Relaxed structures: I-42d MgGeAs2(110) on R-3m RbSmO2(10-11)

1 cell of MgGeAs2(110) on 2 of RbSmO2(10-11), with [1-1-1] along [01-1-1]; the film is strained by +3.0% and −1.8% in the plane and −0.3% along its normal. The learned potential PET-MAD placed the film on the substrate, for up to three pairs of terminations. DFT then relaxed up to 6 Å on each side of the interface, with the rest of the substrate held and the rest of the film rigid, and the same atoms of each slab alone.

The interface (22 As, 11 Ge, 11 Mg, 24 O, 12 Rb and 12 Sm atoms), relaxed in r2SCAN+rVV10:
92
Lattice="-1.786 6.5847 0 -7.1441 0 0 0 0 56" pbc="T T F"
Rb -5.354 4.972 7.313
O -7.076 6.222 8.982
O -3.639 6.192 9.007
Sm -7.148 0.588 9.846
Sm -3.569 0.693 9.931
O -5.383 1.998 10.633
O -1.76 1.975 10.645
Rb -7.156 4.156 10.94
Rb -3.56 4.177 10.985
O -1.781 6.442 11.889
O -5.36 6.471 11.933
Sm -5.368 1.165 12.748
Sm -1.778 1.163 12.753
O -7.145 2.386 13.577
O -3.573 2.39 13.572
Rb -5.358 4.647 14.158
Rb -1.786 4.647 14.158
O -5.358 0.271 14.852
O -1.786 0.271 14.852
Sm -7.144 1.597 15.686
Sm -3.572 1.597 15.686
O -5.358 2.923 16.52
O -1.786 2.923 16.52
Rb -7.144 5.131 17.214
Rb -3.572 5.131 17.214
O -7.144 0.755 17.907
O -3.572 0.755 17.907
Sm -5.358 2.081 18.741
Sm -1.786 2.081 18.741
O -7.144 3.407 19.575
O -3.572 3.407 19.575
Rb -5.358 5.616 20.269
Rb -1.786 5.616 20.269
O -5.344 1.233 20.958
O -1.784 1.239 20.954
Sm -7.116 2.548 21.759
Sm -3.578 2.525 21.789
O -1.774 3.901 22.613
O -5.349 3.792 22.723
Rb -3.556 6.072 23.271
Rb -7.111 6.125 23.585
O -7.191 1.721 23.933
O -3.493 1.703 24.014
Sm -1.721 3.078 24.68
Sm -5.392 2.91 24.886
O -3.615 4.337 25.465
O -7.075 4.269 25.597
Rb -2.39 0.217 26.436
As -3.053 3.895 27.252
Mg -7.669 4.87 27.331
As -5.901 0.971 27.473
Ge -4.077 2.081 28.74
As -2.286 0.589 29.631
Ge -7.172 1.468 29.558
As -7.004 3.914 29.672
Mg -4.421 4.601 29.667
As -5.976 0.663 31.542
Mg -3.468 1.486 31.749
Ge -7.914 4.839 31.732
As -3.089 4.06 31.855
As -6.675 4.08 33.711
Mg -7.02 1.504 33.818
Ge -4.321 4.806 33.802
As -2.367 0.633 33.914
As -3.259 3.926 35.804
Ge -3.426 1.514 35.917
Mg -7.911 4.798 35.9
As -5.782 0.789 36.007
As -2.21 0.788 37.902
Ge -7 1.514 37.992
Mg -4.341 4.797 38.009
As -6.832 3.926 38.105
As -5.938 0.633 39.995
Mg -3.446 1.506 40.091
Ge -7.891 4.806 40.108
As -3.103 4.082 40.198
As -6.675 4.08 42.093
Mg -7.02 1.504 42.2
Ge -4.321 4.806 42.183
As -2.367 0.633 42.295
As -3.283 3.931 44.219
Ge -3.444 1.51 44.286
Mg -7.909 4.799 44.274
As -5.805 0.797 44.394
As -2.214 0.776 46.25
Ge -7.015 1.546 46.401
As -6.818 3.967 46.529
Mg -4.3 4.795 46.514
Ge -8.397 4.962 48.035
Mg -3.713 1.763 48.114
As -6.17 0.71 48.526
As -3.264 4.21 48.885

The strained slab of I-42d MgGeAs2(110) alone (22 As, 11 Ge and 11 Mg atoms), relaxed in r2SCAN+rVV10:
44
Lattice="-1.786 6.5847 0 -7.1441 0 0 0 0 35.84" pbc="T T F"
As -3.361 4.031 7.033
As -5.841 1.009 7.411
Mg -8.185 5.003 7.796
Ge -3.614 1.922 7.905
As -2.153 0.73 9.394
Mg -4.262 4.711 9.439
Ge -6.956 1.526 9.51
As -6.777 3.939 9.681
As -5.899 0.647 11.528
Mg -3.388 1.474 11.625
As -3.05 4.078 11.716
Ge -7.839 4.817 11.673
As -6.615 4.068 13.633
Mg -6.96 1.493 13.74
Ge -4.261 4.795 13.723
As -2.307 0.622 13.835
As -3.199 3.914 15.726
Ge -3.366 1.502 15.839
Mg -7.851 4.786 15.821
As -5.723 0.777 15.928
As -2.15 0.776 17.823
Ge -6.94 1.502 17.914
Mg -4.281 4.785 17.931
As -6.772 3.914 18.026
As -5.879 0.622 19.917
Mg -3.386 1.494 20.012
Ge -7.832 4.795 20.029
As -3.043 4.07 20.119
As -6.615 4.068 22.014
Mg -6.96 1.493 22.122
Ge -4.261 4.795 22.105
As -2.307 0.622 22.217
As -3.223 3.92 24.141
Ge -3.384 1.498 24.207
Mg -7.85 4.787 24.195
As -5.745 0.785 24.316
As -2.155 0.764 26.171
Ge -6.955 1.534 26.322
Mg -4.24 4.783 26.435
As -6.758 3.956 26.451
Mg -3.653 1.751 28.036
Ge -8.337 4.951 27.957
As -6.11 0.698 28.448
As -3.205 4.199 28.806
